Relaxed structures from a DFT study of an interstitial O2 molecule in amorphous In-Ga-Zn oxide (In:Ga:Zn = 1:1:4)

They can include metastable forms and reference structures, such as a clean host or a free molecule. Learned potentials proposed many of the starting structures, and made any amorphous part.

A periodic cell (Ga12In12O86Zn48, net moment 2 μB), relaxed in r2SCAN:
158
Lattice="12.551 0 0 0 12.551 0 0 0 12.551" pbc="T T T"
O 6.952 9.245 0.077
O 0.577 8.775 0.155
O 0.677 4.529 0.343
O 10.49 6.146 0.459
In 0.168 6.637 0.47
O 8.68 11.897 0.543
In 6.992 5.938 0.637
Zn 1.824 10.204 0.638
O 10.337 2.845 0.731
O 5.599 11.932 0.685
Zn 3.769 0.029 0.79
Zn 2.095 3.28 0.84
Zn 3.963 5.707 0.822
O 0.112 11.413 0.793
O 5.553 2.375 0.93
Zn 9.292 1.232 1.067
O 2.735 1.577 1.488
O 7.984 4.332 1.488
O 10.031 9.666 1.496
Zn 1.105 0.408 1.563
Zn 9.943 4.567 1.591
Zn 9.956 7.719 1.658
Zn 11.997 9.734 1.713
O 5.382 6.403 1.906
O 8.099 7.256 1.941
O 2.701 11.32 1.921
Ga 6.961 2.932 2.047
O 3.208 4.362 1.969
O 3.043 8.326 2.101
Zn 6.91 8.846 2.105
O 11.933 7.635 2.219
Ga 9.136 11.101 2.184
O 7.801 1.321 2.406
O 2.244 7.479 2.436
Zn 6.459 12.367 2.409
In 4.196 2.496 2.715
O 10.048 12.53 2.879
O 7.486 10.674 2.96
O 4.908 0.529 3.292
O 0.859 0.56 3.518
O 5.909 3.412 3.496
O 10.207 5.094 3.494
Zn 2.436 4.981 3.555
Zn 8.48 6.224 3.621
O 5.749 8.432 3.635
Ga 5.433 6.58 3.743
O 0.026 10.472 3.672
In 2.045 11.156 3.847
Zn 11.685 12.332 3.844
In 11.637 6.752 4.048
Zn 8.902 0.867 4.262
O 9.731 7.575 4.301
O 2.97 3.121 4.383
O 0.944 5.782 4.466
O 6.917 5.943 4.643
O 3.804 6.115 4.608
Zn 4.485 9.32 4.632
Zn 1.867 1.621 4.795
O 2.64 9.322 4.764
Zn 9.799 3.837 4.96
Zn 7.166 10.561 4.951
Ga 4.755 0.146 5.059
O 8.467 2.493 5.14
Zn 6.549 2.795 5.198
Zn 2.16 7.51 5.344
O 2.921 12.456 5.295
O 11.676 3.238 5.35
Ga 12.213 9.865 5.403
O 10.388 10.118 5.426
O 5.275 10.937 5.392
O 10.902 0.421 5.545
O 0.011 8.062 5.53
O 8.19 12.087 5.588
Zn 3.9 4.36 5.652
Ga 9.336 8.647 5.693
O 5.697 1.285 6.095
In 0.426 4.591 6.112
O 7.581 9.031 6.088
Ga 11.82 1.706 6.393
Zn 7.155 5.34 6.449
Zn 9.858 11.639 6.52
O 1.095 1.444 6.642
O 5.602 4.08 6.567
O 9.044 4.601 6.717
O 0.447 10.904 6.735
O 2.281 4.144 6.853
Zn 7.247 0.51 6.985
Zn 1.917 12.152 7.007
O 2.121 7.253 7.303
O 9.795 7.922 7.284
Zn 4.718 10.66 7.297
O 5.021 8.746 7.4
O 11.955 5.767 7.505
Zn 9.934 6.064 7.522
Zn 0.173 7.661 7.474
Ga 6.791 8.222 7.584
Zn 9.281 3.001 7.868
O 11.153 2.31 8.005
O 7.15 6.474 8.028
Zn 2.046 2.566 8.082
O 6.129 11.839 8.089
Zn 2.277 5.576 8.243
Ga 4.9 3.836 8.276
O 3.334 11.71 8.282
O 8.351 1.298 8.387
O 10.2 11.06 8.362
O 3.914 2.307 8.49
Zn 3.715 7.863 8.517
Zn 12.228 10.816 8.521
O 4.128 5.492 8.723
O 11.969 8.827 8.791
Zn 4.734 0.598 8.898
In 9.806 9.011 9.026
O 7.504 9.114 9.126
O 1.123 1.578 9.506
O 1.242 4.556 9.474
O 9.979 6.298 9.539
Ga 6.714 10.796 9.467
Zn 9.405 12.522 9.476
Zn 8.042 5.521 9.564
Ga 11.864 1.897 9.654
O 8.79 3.749 9.667
O 6.06 3.906 9.725
In 11.824 5.258 9.658
Zn 7.382 2.327 9.827
O 2.463 8.757 9.785
In 3.001 10.827 10.241
Zn 5.277 5.774 10.28
O 0.665 10.942 10.252
O 5.023 7.659 10.352
O 5.194 10.693 10.438
O 10.978 0.515 10.472
O 5.767 1.253 10.493
O 8.035 11.516 10.522
In 0.469 8.768 10.597
O 11.42 3.414 10.656
O 12.499 6.754 10.934
Zn 6.791 8.216 10.91
Ga 2.036 1.517 11.111
O 9.845 8.918 11.087
Zn 1.947 4.928 11.195
O 7.758 6.529 11.298
O 3.06 0.052 11.424
Zn 9.563 3.102 11.355
Zn 9.77 6.971 11.405
Zn 3.395 7.951 11.405
In 5.086 2.995 11.549
O 2.952 3.118 11.503
Zn 12.252 12.107 11.597
O 8.142 1.905 11.797
In 6.982 0.211 11.926
O 5.327 5.035 12.089
Zn 8.796 10.172 12.085
O 2.568 6.433 12.239
O 3.395 9.742 12.173
O 0.586 1.406 12.312
Zn 5.263 10.193 12.351
Zn 12.076 3.024 12.529

A periodic cell (Ga12In12O86Zn48, net moment 2 μB), relaxed in HSE06:
158
Lattice="12.551 0 0 0 12.551 0 0 0 12.551" pbc="T T T"
O 6.928 9.238 0.073
O 0.563 8.774 0.153
O 0.671 4.544 0.351
O 10.478 6.154 0.454
In 0.137 6.639 0.464
O 8.671 11.891 0.542
In 6.993 5.933 0.643
Zn 1.81 10.23 0.605
O 10.337 2.856 0.727
O 5.601 11.942 0.666
Zn 3.766 0.033 0.78
Zn 2.095 3.282 0.837
Zn 3.971 5.691 0.829
O 0.109 11.419 0.783
O 5.549 2.385 0.925
Zn 9.283 1.238 1.057
O 2.743 1.582 1.486
O 7.976 4.323 1.465
O 10.022 9.666 1.506
Zn 1.111 0.41 1.56
Zn 9.932 4.571 1.599
Zn 9.951 7.72 1.655
Zn 11.984 9.738 1.692
O 5.394 6.385 1.91
O 8.098 7.25 1.948
O 2.687 11.326 1.914
Ga 6.955 2.931 2.04
O 3.196 4.358 1.975
O 3.104 8.308 2.083
Zn 6.906 8.838 2.112
O 11.929 7.62 2.217
Ga 9.129 11.106 2.179
O 7.795 1.323 2.391
Zn 6.455 12.368 2.394
O 2.262 7.548 2.45
In 4.194 2.5 2.709
O 10.042 12.525 2.88
O 7.486 10.676 2.96
O 4.909 0.535 3.283
O 0.856 0.557 3.509
O 5.902 3.405 3.483
O 10.207 5.102 3.497
Zn 2.435 4.969 3.572
Zn 8.479 6.24 3.638
O 5.733 8.418 3.63
Ga 5.434 6.571 3.745
O 0.03 10.473 3.68
In 2.04 11.153 3.828
Zn 11.684 12.332 3.843
In 11.638 6.751 4.04
Zn 8.901 0.867 4.259
O 9.746 7.558 4.344
O 2.979 3.111 4.382
O 0.922 5.769 4.464
O 6.912 5.939 4.65
O 3.802 6.106 4.607
Zn 4.498 9.331 4.644
O 2.647 9.331 4.744
Zn 1.87 1.61 4.785
Ga 4.756 0.143 5.042
Zn 9.811 3.84 4.972
Zn 7.181 10.567 4.957
O 8.47 2.504 5.107
Zn 6.551 2.791 5.182
O 2.925 12.438 5.272
O 11.69 3.243 5.368
Zn 2.16 7.528 5.356
Ga 12.224 9.856 5.402
O 5.287 10.945 5.393
O 0.013 8.055 5.529
O 10.403 10.1 5.45
O 10.925 0.42 5.551
O 8.204 12.089 5.596
Zn 3.902 4.354 5.657
Ga 9.347 8.64 5.72
O 5.705 1.276 6.069
In 0.42 4.607 6.117
O 7.59 9.027 6.087
Ga 11.833 1.708 6.396
Zn 7.155 5.338 6.459
Zn 9.877 11.639 6.514
O 1.102 1.424 6.633
O 5.605 4.07 6.574
O 9.05 4.601 6.728
O 0.456 10.879 6.742
O 2.262 4.136 6.848
Zn 7.242 0.508 6.983
Zn 1.927 12.125 6.982
O 2.128 7.252 7.31
O 9.769 7.924 7.322
Zn 4.732 10.67 7.301
O 5.032 8.753 7.402
O 11.963 5.768 7.514
Zn 9.945 6.064 7.54
Zn 0.179 7.663 7.478
Ga 6.8 8.226 7.585
Zn 9.292 3.003 7.89
O 11.16 2.3 8.004
O 7.151 6.479 8.031
Zn 2.065 2.533 8.053
O 6.13 11.847 8.099
Zn 2.289 5.562 8.236
Ga 4.908 3.823 8.281
O 3.33 11.7 8.284
O 8.347 1.299 8.389
O 10.201 11.065 8.368
O 3.926 2.294 8.475
Zn 3.719 7.875 8.517
Zn 12.229 10.8 8.523
O 4.132 5.47 8.72
O 11.963 8.818 8.808
Zn 4.728 0.585 8.927
In 9.804 9.04 9.031
O 7.498 9.126 9.123
O 1.126 1.605 9.511
O 1.242 4.598 9.495
Ga 6.709 10.8 9.469
Zn 9.407 12.528 9.483
Zn 8.042 5.515 9.57
O 9.986 6.254 9.552
Ga 11.871 1.909 9.653
O 8.776 3.74 9.678
O 6.051 3.893 9.735
In 11.838 5.269 9.67
Zn 7.379 2.319 9.833
O 2.455 8.765 9.784
In 2.992 10.828 10.235
Zn 5.255 5.767 10.287
O 5.012 7.654 10.343
O 0.669 10.931 10.255
O 5.182 10.694 10.42
O 10.989 0.526 10.465
O 5.763 1.259 10.515
O 8.023 11.522 10.524
O 11.42 3.424 10.647
In 0.476 8.766 10.6
O 12.486 6.769 10.943
Zn 6.782 8.206 10.901
Ga 2.038 1.53 11.111
O 9.808 8.915 11.075
Zn 1.947 4.939 11.216
O 7.742 6.522 11.305
O 3.045 0.054 11.409
Zn 9.561 3.108 11.359
Zn 9.757 6.97 11.391
Zn 3.391 7.961 11.4
O 2.96 3.121 11.505
In 5.085 3 11.556
Zn 12.264 12.117 11.586
O 8.158 1.881 11.794
In 6.985 0.215 11.924
O 5.332 5.03 12.091
Zn 8.762 10.166 12.086
O 2.584 6.442 12.248
O 3.383 9.757 12.157
O 0.596 1.428 12.314
Zn 5.255 10.208 12.332
Zn 12.072 3.038 12.518

A periodic cell (Ga12In12O86Zn48, charge -1, net moment 1 μB), relaxed in r2SCAN:
158
Lattice="12.551 0 0 0 12.551 0 0 0 12.551" pbc="T T T"
O 7.029 9.237 0.076
O 0.597 8.818 0.19
O 0.726 4.526 0.332
O 10.528 6.129 0.484
In 0.215 6.657 0.548
In 7.02 5.931 0.638
O 8.683 11.951 0.559
O 10.356 2.831 0.74
O 5.597 11.916 0.693
Zn 2.107 3.212 0.826
Zn 3.979 5.691 0.796
Zn 3.723 12.476 0.79
O 5.575 2.335 0.924
O 12.29 11.6 0.92
Zn 2.176 9.571 1.022
Zn 9.37 1.219 1.169
O 9.969 9.683 1.447
Zn 1.07 0.32 1.537
O 2.722 1.493 1.486
O 7.998 4.333 1.522
Zn 9.96 4.561 1.597
Zn 11.988 9.814 1.628
Zn 9.949 7.732 1.661
O 3.265 4.289 1.915
O 5.394 6.404 1.883
O 2.588 11.223 1.89
Ga 6.958 2.93 2.045
O 8.109 7.25 1.958
O 1.965 6.833 2.081
Zn 6.945 8.856 2.104
O 11.852 7.735 2.235
Ga 9.137 11.122 2.191
O 2.554 7.993 2.337
O 7.801 1.328 2.427
Zn 6.46 12.377 2.413
In 4.18 2.461 2.704
O 10.023 0.002 2.915
O 7.492 10.685 2.973
O 4.882 0.488 3.287
Zn 2.464 5.14 3.414
O 0.877 0.567 3.527
O 5.894 3.388 3.49
O 10.223 5.102 3.494
Zn 8.488 6.211 3.633
O 5.759 8.457 3.615
Ga 5.429 6.607 3.715
O 0.018 10.502 3.716
Zn 11.693 12.346 3.82
In 2.027 11.187 3.869
In 11.649 6.801 4.047
Zn 8.9 0.876 4.31
O 2.956 3.137 4.348
O 9.723 7.548 4.362
O 0.939 5.81 4.472
O 6.902 5.953 4.632
O 3.807 6.142 4.586
Zn 4.467 9.333 4.577
Zn 1.873 1.645 4.793
O 2.641 9.378 4.826
Zn 9.806 3.857 4.963
Zn 7.166 10.559 4.966
Ga 4.758 0.141 5.066
O 8.469 2.514 5.163
Zn 6.547 2.811 5.196
Zn 2.158 7.533 5.308
O 2.927 12.473 5.318
O 11.675 3.245 5.356
Ga 12.213 9.896 5.434
O 10.383 10.124 5.448
O 5.275 10.931 5.395
O 10.898 0.431 5.543
O 0.021 8.094 5.549
Zn 3.881 4.366 5.587
O 8.19 12.084 5.615
Ga 9.34 8.651 5.725
O 5.712 1.287 6.08
In 0.44 4.603 6.088
O 7.585 9.033 6.109
Ga 11.822 1.712 6.394
Zn 7.149 5.358 6.443
O 5.586 4.098 6.539
Zn 9.869 11.649 6.539
O 1.095 1.452 6.637
O 9.05 4.625 6.714
O 2.289 4.147 6.839
O 0.439 10.932 6.777
Zn 7.236 0.511 7.002
Zn 1.925 12.167 7.031
O 2.139 7.258 7.289
O 9.827 7.931 7.309
Zn 4.712 10.659 7.302
O 5.037 8.752 7.403
O 11.981 5.774 7.511
Zn 9.968 6.068 7.524
Zn 0.191 7.673 7.482
Ga 6.8 8.231 7.613
Zn 9.288 3.013 7.86
O 11.155 2.31 8.007
O 7.178 6.48 8.031
Zn 2.044 2.576 8.069
O 6.128 11.833 8.099
Ga 4.887 3.822 8.245
Zn 2.282 5.575 8.226
O 3.33 11.694 8.311
O 8.355 1.305 8.384
O 10.215 11.07 8.38
O 3.911 2.286 8.456
Zn 3.715 7.862 8.475
Zn 12.247 10.833 8.569
O 4.126 5.477 8.719
O 12.011 8.832 8.821
Zn 4.714 0.579 8.928
In 9.843 9.02 9.044
O 7.544 9.136 9.132
O 1.13 1.566 9.486
O 1.245 4.544 9.454
O 10.018 6.316 9.546
Ga 6.727 10.808 9.485
Zn 9.403 12.533 9.485
Zn 8.088 5.541 9.569
Ga 11.876 1.903 9.657
O 8.809 3.764 9.652
O 6.054 3.879 9.689
In 11.855 5.282 9.684
Zn 7.385 2.338 9.816
O 2.496 8.768 9.789
Zn 5.309 5.745 10.259
O 5.145 7.64 10.262
In 3.008 10.803 10.298
O 0.656 10.951 10.307
O 5.202 10.671 10.443
O 10.971 0.535 10.47
O 5.763 1.231 10.493
O 8.039 11.536 10.548
In 0.506 8.779 10.64
O 11.428 3.425 10.66
Zn 6.876 8.206 10.909
O 12.499 6.777 10.997
Ga 2.046 1.484 11.09
O 9.888 8.928 11.099
Zn 1.987 4.87 11.173
Zn 9.578 3.077 11.346
O 7.832 6.526 11.317
Zn 3.534 7.91 11.315
O 3.083 0.031 11.415
Zn 9.85 6.977 11.426
In 5.113 2.979 11.549
O 2.98 3.073 11.484
Zn 12.205 12.103 11.65
O 8.093 1.974 11.762
In 6.994 0.251 11.962
O 5.396 5.011 12.073
O 2.717 6.378 12.065
Zn 8.852 10.188 12.122
O 3.519 9.628 12.22
O 0.603 1.421 12.278
Zn 5.352 10.175 12.347
Zn 12.098 3.038 12.531

A periodic cell (Ga12In12O86Zn48, charge -1, net moment 1 μB), relaxed in HSE06:
158
Lattice="12.551 0 0 0 12.551 0 0 0 12.551" pbc="T T T"
O 7.002 9.224 0.072
O 0.582 8.817 0.189
O 0.72 4.544 0.338
O 10.517 6.142 0.478
In 0.176 6.663 0.55
In 7.025 5.927 0.644
O 8.66 11.937 0.558
O 10.357 2.85 0.732
O 5.593 11.926 0.676
Zn 2.108 3.218 0.821
Zn 3.999 5.673 0.802
Zn 3.715 12.479 0.781
O 5.568 2.35 0.919
O 12.298 11.607 0.908
Zn 2.174 9.573 1.003
Zn 9.327 1.238 1.115
Zn 1.069 0.331 1.536
O 2.729 1.498 1.485
O 7.991 4.322 1.497
O 9.954 9.688 1.451
Zn 9.951 4.567 1.609
Zn 11.965 9.826 1.601
Zn 9.941 7.736 1.659
O 3.255 4.288 1.921
O 5.412 6.389 1.888
O 2.584 11.217 1.889
Ga 6.95 2.931 2.04
O 8.109 7.247 1.968
O 1.921 6.835 2.082
Zn 6.939 8.849 2.112
O 11.836 7.727 2.239
Ga 9.125 11.134 2.186
O 2.539 7.958 2.294
O 7.793 1.331 2.408
Zn 6.454 12.382 2.395
In 4.178 2.467 2.697
O 10.016 12.549 2.914
O 7.488 10.688 2.973
O 4.884 0.499 3.28
Zn 2.454 5.138 3.422
O 0.874 0.563 3.518
O 5.888 3.383 3.479
O 10.221 5.109 3.499
O 5.738 8.445 3.607
Zn 8.489 6.229 3.653
Ga 5.428 6.599 3.717
O 0.018 10.507 3.731
Zn 11.688 12.348 3.817
In 2.018 11.183 3.854
In 11.65 6.803 4.045
Zn 8.898 0.877 4.301
O 2.963 3.127 4.345
O 9.741 7.525 4.415
O 0.913 5.798 4.477
O 6.898 5.955 4.64
O 3.805 6.132 4.581
Zn 4.476 9.345 4.589
Zn 1.875 1.636 4.783
O 2.643 9.38 4.798
Ga 4.758 0.14 5.05
Zn 9.818 3.858 4.976
Zn 7.18 10.566 4.972
O 8.47 2.523 5.13
Zn 6.547 2.805 5.181
Zn 2.152 7.549 5.322
O 2.93 12.455 5.296
O 11.689 3.25 5.375
Ga 12.224 9.892 5.439
O 5.284 10.939 5.393
O 10.922 0.43 5.55
O 10.398 10.106 5.479
Zn 3.881 4.359 5.587
O 0.025 8.091 5.552
O 8.204 12.086 5.622
Ga 9.352 8.644 5.756
O 5.718 1.276 6.06
In 0.433 4.616 6.099
O 7.595 9.029 6.106
Ga 11.836 1.713 6.398
O 5.588 4.088 6.543
Zn 7.15 5.354 6.452
Zn 9.887 11.652 6.533
O 1.104 1.435 6.63
O 9.057 4.621 6.73
O 2.272 4.14 6.834
O 0.45 10.91 6.788
Zn 7.237 0.512 6.999
Zn 1.937 12.145 7.009
O 2.145 7.258 7.298
Zn 4.727 10.669 7.304
O 9.803 7.935 7.352
O 5.05 8.761 7.4
O 11.989 5.776 7.522
Zn 9.977 6.068 7.544
Zn 0.195 7.674 7.489
Ga 6.808 8.233 7.612
Zn 9.301 3.014 7.887
O 11.164 2.299 8.007
Zn 2.066 2.549 8.046
O 7.184 6.485 8.032
O 6.131 11.842 8.106
Ga 4.9 3.816 8.249
Zn 2.295 5.562 8.221
O 3.331 11.688 8.311
O 8.353 1.306 8.388
O 3.928 2.28 8.446
O 10.219 11.075 8.387
Zn 3.725 7.874 8.471
Zn 12.25 10.817 8.575
O 4.133 5.461 8.713
O 12.006 8.822 8.842
Zn 4.715 0.573 8.947
O 7.538 9.146 9.126
In 9.841 9.053 9.051
O 1.138 1.59 9.49
O 1.247 4.581 9.472
Ga 6.724 10.81 9.482
Zn 9.408 12.54 9.496
Zn 8.082 5.531 9.576
O 10.026 6.265 9.563
Ga 11.886 1.914 9.656
O 8.793 3.75 9.672
O 6.049 3.871 9.699
In 11.872 5.293 9.698
Zn 7.385 2.328 9.829
O 2.496 8.781 9.786
O 5.14 7.639 10.245
Zn 5.275 5.74 10.273
In 3.004 10.81 10.293
O 0.667 10.937 10.31
O 5.196 10.686 10.43
O 10.992 0.54 10.46
O 5.767 1.243 10.512
O 8.03 11.537 10.543
O 11.433 3.433 10.648
In 0.524 8.775 10.641
Zn 6.872 8.195 10.895
O 12.512 6.785 11.007
Ga 2.051 1.501 11.091
O 9.847 8.921 11.088
Zn 1.982 4.892 11.193
O 7.815 6.518 11.323
Zn 3.54 7.926 11.307
O 3.072 0.036 11.399
Zn 9.579 3.093 11.354
Zn 9.829 6.972 11.412
O 2.988 3.08 11.487
In 5.108 2.985 11.555
Zn 12.224 12.11 11.639
O 8.137 1.921 11.778
In 6.988 0.24 11.949
O 5.413 5.004 12.076
O 2.766 6.381 12.06
Zn 8.82 10.174 12.132
O 3.511 9.646 12.202
O 0.617 1.446 12.282
Zn 5.346 10.188 12.331
Zn 12.094 3.056 12.518

A periodic cell (Ga12In12O86Zn48, charge -2), relaxed in r2SCAN:
158
Lattice="12.551 0 0 0 12.551 0 0 0 12.551" pbc="T T T"
O 7.001 9.248 0.068
O 0.599 8.837 0.192
O 0.753 4.548 0.298
O 10.523 6.156 0.454
In 6.987 5.946 0.643
In 0.171 6.694 0.611
O 8.66 11.995 0.563
O 10.358 2.869 0.735
O 5.577 11.922 0.703
Zn 2.143 3.244 0.792
Zn 3.892 5.802 0.832
Zn 3.689 12.454 0.8
O 5.602 2.283 0.895
O 12.227 11.659 0.939
Zn 9.377 1.25 1.167
Zn 2.253 9.41 1.218
O 9.947 9.733 1.419
Zn 1.057 0.337 1.539
O 2.715 1.506 1.465
O 7.99 4.354 1.516
Zn 9.946 4.594 1.596
Zn 9.907 7.786 1.618
Zn 11.995 9.846 1.591
O 5.365 6.524 1.846
O 2.032 6.724 1.806
O 3.3 4.294 1.9
O 8.088 7.28 1.94
O 2.537 11.229 1.891
Ga 6.953 2.941 2.025
Zn 6.911 8.884 2.095
O 11.774 7.804 2.228
Ga 9.129 11.162 2.188
O 7.801 1.348 2.422
Zn 6.45 12.399 2.418
O 2.226 7.993 2.569
In 4.169 2.471 2.694
O 10.013 0.039 2.923
O 7.489 10.714 2.977
O 4.875 0.505 3.296
Zn 2.409 5.322 3.262
O 0.865 0.618 3.532
O 5.89 3.407 3.46
O 10.202 5.148 3.484
Zn 8.473 6.255 3.623
O 5.744 8.516 3.631
Ga 5.393 6.669 3.688
O 0.008 10.562 3.74
Zn 11.685 12.391 3.825
In 2.021 11.241 3.879
In 11.62 6.872 4.038
Zn 8.894 0.908 4.323
O 2.986 3.108 4.34
O 0.894 5.857 4.421
O 9.689 7.59 4.373
O 3.776 6.176 4.524
O 6.87 5.992 4.587
Zn 4.461 9.383 4.618
Zn 1.858 1.688 4.816
O 2.648 9.496 4.913
Zn 9.788 3.904 4.964
Zn 7.164 10.594 4.973
Ga 4.742 0.193 5.081
O 8.447 2.558 5.137
Zn 2.093 7.619 5.147
Zn 6.524 2.858 5.184
O 11.651 3.284 5.348
O 2.916 12.522 5.342
O 5.283 10.992 5.412
Zn 3.84 4.41 5.512
O 0.002 8.152 5.534
Ga 12.201 9.957 5.45
O 10.367 10.165 5.464
O 10.884 0.468 5.558
O 8.187 12.119 5.633
Ga 9.332 8.687 5.748
O 5.706 1.336 6.094
In 0.414 4.666 6.052
O 7.579 9.072 6.123
Ga 11.808 1.76 6.398
Zn 7.126 5.405 6.398
O 5.555 4.164 6.501
Zn 9.865 11.683 6.568
O 1.077 1.513 6.658
O 9.018 4.654 6.707
O 2.268 4.195 6.778
O 0.409 10.984 6.811
Zn 7.225 0.544 7.012
Zn 1.893 12.232 7.047
O 2.115 7.304 7.223
O 9.854 7.963 7.315
Zn 4.687 10.715 7.307
O 5.02 8.805 7.368
O 11.932 5.811 7.477
Zn 0.164 7.696 7.461
Zn 9.847 6.094 7.62
Ga 6.774 8.274 7.624
Zn 9.277 3.063 7.874
O 11.135 2.347 8.013
O 7.213 6.524 7.983
Zn 2.013 2.691 8.111
O 6.105 11.883 8.12
Ga 4.899 3.914 8.228
Zn 2.258 5.622 8.159
O 3.315 11.765 8.313
O 8.355 1.338 8.387
Zn 3.683 7.902 8.415
O 10.195 11.076 8.409
O 3.902 2.385 8.464
Zn 12.226 10.846 8.603
O 4.096 5.539 8.696
Zn 4.692 0.663 8.896
O 12.02 8.834 8.858
In 9.843 9.004 9.075
O 7.524 9.181 9.133
O 1.226 4.506 9.348
O 1.119 1.569 9.48
Ga 6.69 10.843 9.506
Zn 9.379 12.549 9.506
O 6.101 3.956 9.643
Zn 7.7 5.429 9.611
O 10.074 6.397 9.574
Ga 11.868 1.93 9.655
O 8.807 3.838 9.653
In 11.858 5.324 9.652
Zn 7.384 2.365 9.813
O 2.498 8.85 9.751
O 5.143 7.696 10.193
In 2.973 10.87 10.294
O 0.642 10.975 10.329
O 10.959 0.562 10.466
O 5.751 1.278 10.48
Zn 4.842 5.806 10.477
O 5.158 10.691 10.454
O 7.995 11.579 10.57
O 11.434 3.462 10.653
In 0.537 8.774 10.659
Zn 6.847 8.208 10.888
O 0.216 6.686 11.001
Ga 2.032 1.512 11.089
Zn 1.845 4.937 11.125
O 9.83 8.921 11.127
Zn 9.578 3.137 11.335
O 7.775 6.517 11.303
Zn 3.547 8.055 11.279
O 3.079 0.067 11.42
Zn 9.729 6.944 11.412
In 5.09 2.997 11.544
O 2.962 3.098 11.453
O 8.113 1.997 11.732
O 3.117 6.243 11.662
Zn 12.191 12.133 11.658
In 6.959 0.315 11.994
O 5.441 4.96 12.127
Zn 8.811 10.222 12.123
O 0.585 1.438 12.27
O 3.475 9.663 12.289
Zn 5.326 10.189 12.352
Zn 12.103 3.067 12.525

A periodic cell (Ga12In12O86Zn48, charge -2), relaxed in HSE06:
158
Lattice="12.551 0 0 0 12.551 0 0 0 12.551" pbc="T T T"
O 6.977 9.239 0.066
O 0.575 8.838 0.168
O 0.746 4.552 0.298
O 10.523 6.168 0.446
In 6.989 5.938 0.648
In 0.157 6.702 0.596
O 8.643 11.983 0.557
O 10.358 2.885 0.728
O 5.577 11.932 0.684
Zn 2.14 3.248 0.803
Zn 3.91 5.762 0.83
Zn 3.686 12.462 0.799
O 5.594 2.297 0.893
O 12.231 11.659 0.931
Zn 9.343 1.263 1.116
Zn 2.239 9.428 1.184
O 9.927 9.733 1.414
Zn 1.059 0.339 1.545
O 2.725 1.513 1.468
O 7.989 4.34 1.481
Zn 11.965 9.847 1.544
Zn 9.943 4.603 1.604
Zn 9.904 7.784 1.606
O 5.376 6.492 1.849
O 2.005 6.749 1.775
O 3.271 4.297 1.933
O 8.09 7.272 1.944
O 2.531 11.231 1.893
Ga 6.95 2.941 2.016
Zn 6.915 8.88 2.099
O 11.768 7.804 2.22
Ga 9.122 11.173 2.18
O 7.798 1.349 2.4
Zn 6.448 12.401 2.401
O 2.217 7.994 2.506
In 4.172 2.475 2.695
O 10.008 0.033 2.923
O 7.491 10.716 2.975
Zn 2.406 5.411 3.245
O 4.881 0.507 3.287
O 5.894 3.407 3.444
O 0.864 0.613 3.526
O 10.205 5.164 3.487
Zn 8.482 6.279 3.639
O 5.728 8.502 3.611
Ga 5.401 6.658 3.687
O 0.007 10.57 3.775
Zn 11.681 12.392 3.828
In 2.009 11.227 3.869
In 11.626 6.897 4.031
Zn 8.89 0.914 4.308
O 3.051 3.034 4.377
O 0.879 5.877 4.429
O 9.709 7.584 4.413
O 3.785 6.17 4.522
O 6.875 5.999 4.595
Zn 4.475 9.393 4.615
Zn 1.866 1.659 4.816
O 2.656 9.491 4.891
Zn 9.799 3.909 4.972
Zn 7.177 10.605 4.978
Ga 4.737 0.192 5.064
O 8.448 2.572 5.097
Zn 6.521 2.852 5.168
Zn 2.081 7.646 5.217
O 2.917 12.484 5.329
O 11.665 3.293 5.364
O 5.292 10.997 5.407
Zn 3.84 4.397 5.501
Ga 12.204 9.963 5.473
O 10.375 10.153 5.508
O 10.907 0.475 5.566
O 12.546 8.159 5.551
O 8.197 12.129 5.635
Ga 9.341 8.681 5.779
In 0.408 4.685 6.049
O 5.709 1.325 6.072
O 7.585 9.069 6.118
Ga 11.823 1.767 6.402
Zn 7.128 5.401 6.407
O 5.56 4.157 6.506
Zn 9.875 11.699 6.564
O 1.085 1.502 6.66
O 9.026 4.65 6.721
O 2.248 4.199 6.765
O 0.416 10.972 6.835
Zn 7.219 0.545 7.008
Zn 1.901 12.216 7.039
O 2.111 7.309 7.252
Zn 4.696 10.722 7.305
O 9.817 7.963 7.36
O 5.03 8.811 7.376
O 11.946 5.811 7.487
Zn 0.155 7.697 7.479
Zn 9.863 6.089 7.64
Ga 6.781 8.275 7.62
Zn 9.289 3.063 7.897
O 11.143 2.337 8.014
O 7.205 6.527 7.988
Zn 2.023 2.683 8.1
O 6.104 11.891 8.124
Ga 4.903 3.914 8.228
Zn 2.267 5.608 8.155
O 3.316 11.76 8.32
O 8.348 1.34 8.389
Zn 3.707 7.897 8.431
O 10.191 11.09 8.417
O 3.91 2.387 8.456
Zn 12.22 10.845 8.617
O 4.099 5.534 8.692
Zn 4.685 0.661 8.909
O 12.001 8.835 8.878
In 9.829 9.052 9.075
O 7.515 9.192 9.126
O 1.234 4.514 9.361
Zn 9.377 0.011 9.52
O 1.125 1.582 9.491
Ga 6.683 10.846 9.499
Zn 7.692 5.419 9.615
O 10.088 6.324 9.591
Ga 11.877 1.931 9.655
O 8.786 3.82 9.67
O 6.088 3.953 9.652
In 11.881 5.318 9.662
Zn 7.38 2.36 9.822
O 2.498 8.854 9.755
O 5.139 7.691 10.191
In 2.971 10.87 10.293
O 0.654 10.966 10.331
O 5.152 10.695 10.44
O 10.975 0.561 10.459
O 5.751 1.29 10.495
Zn 4.837 5.802 10.48
O 11.437 3.458 10.644
In 0.549 8.772 10.647
O 7.982 11.579 10.564
Zn 6.848 8.2 10.878
O 0.226 6.692 10.999
Ga 2.036 1.518 11.095
Zn 1.85 4.94 11.14
O 9.785 8.912 11.108
Zn 9.577 3.15 11.34
O 7.762 6.508 11.31
Zn 3.546 8.053 11.275
O 3.07 0.065 11.412
Zn 9.719 6.936 11.391
O 2.97 3.096 11.464
In 5.085 2.997 11.552
O 8.147 1.95 11.739
O 3.134 6.239 11.667
Zn 12.21 12.136 11.652
In 6.955 0.304 11.979
O 5.449 4.95 12.128
Zn 8.781 10.207 12.13
O 0.597 1.448 12.278
O 3.47 9.67 12.27
Zn 5.319 10.202 12.336
Zn 12.101 3.071 12.513
